Relaxed point defects in CaSr4O5 (C2/m)

Each is one defect in a periodic cell, named by the atoms that it adds and removes. Nearby atoms may have rearranged, and its site needn't be the most stable one. Unless it was free, the lattice is the bulk crystal's, which may come from another functional.

One O vacancy (Ca8O39Sr32), relaxed in r2SCAN:
79
Lattice="4.3496 -7.1928 -7.6804 -4.3496 -7.1928 7.6804 -20.6422 0 15.3597" pbc="T T T"
O 2.172 -7.193 -3.835
Sr 0.544 -8.995 -3.029
Sr 0.544 -5.391 -3.029
O -1.07 -7.193 -2.232
O -4.431 -7.193 -0.725
Ca -0.01 -10.781 -0.007
Ca -0.01 -3.604 -0.007
O -1.544 -12.581 0.725
O -1.545 -8.988 0.723
O -1.545 -5.397 0.723
O -1.544 -1.804 0.725
Sr -3.253 -10.78 1.521
Sr -3.268 -7.193 1.511
Sr -3.253 -3.605 1.521
O -4.9 -8.988 2.234
O -4.9 -5.397 2.234
Sr -6.513 -10.795 3.026
Sr -6.511 -7.193 3.037
Sr -6.513 -3.59 3.026
O -2.178 -10.786 3.842
O -8.146 -8.992 3.84
O -2.182 -7.193 3.835
O -8.146 -5.393 3.84
O -2.178 -3.599 3.842
Sr -3.819 -8.996 4.639
Sr -3.819 -5.389 4.639
Sr -9.784 -7.193 4.657
O -5.419 -10.793 5.447
O -11.389 -9 5.429
O -5.418 -7.193 5.439
O -11.389 -5.386 5.429
O -5.419 -3.592 5.447
Sr -13.053 -7.193 6.12
Sr -7.059 -12.586 6.171
Sr -7.042 -8.991 6.159
Sr -7.042 -5.395 6.159
Sr -7.059 -1.799 6.171
O -8.75 -7.193 6.944
O -8.771 -10.797 6.953
O -8.771 -3.589 6.953
Ca -10.325 -12.605 7.68
Ca -10.26 -9.071 7.655
Ca -16.291 -7.193 7.682
Ca -10.26 -5.315 7.655
Ca -10.325 -1.78 7.68
O -11.86 -10.825 8.402
O -11.86 -3.561 8.402
Sr -13.586 -12.6 9.195
Sr -13.641 -9.037 9.212
Sr -7.623 -7.193 9.188
Sr -13.641 -5.348 9.212
Sr -13.586 -1.786 9.195
O -15.236 -10.803 9.921
O -9.234 -9.003 9.922
O -15.241 -7.193 9.92
O -9.234 -5.383 9.922
O -15.236 -3.582 9.921
Sr -16.848 -8.991 10.722
Sr -16.848 -5.394 10.722
Sr -10.834 -7.193 10.766
O -12.498 -8.995 11.53
O -12.498 -5.391 11.53
Sr -14.133 -10.787 12.318
Sr -14.132 -7.193 12.315
Sr -14.133 -3.599 12.318
O -15.743 -8.99 13.122
O -15.743 -5.396 13.122
Sr -17.378 -7.193 13.846
Sr -17.374 -10.796 13.854
Sr -17.374 -3.59 13.854
O -19.112 -12.58 14.631
O -19.1 -8.989 14.638
O -19.1 -5.396 14.638
O -19.112 -1.805 14.631
Ca -20.641 -7.193 15.363
O -16.214 -7.193 16.084
O -19.576 -7.193 17.593
Sr -21.181 -8.989 18.393
Sr -21.181 -5.396 18.393
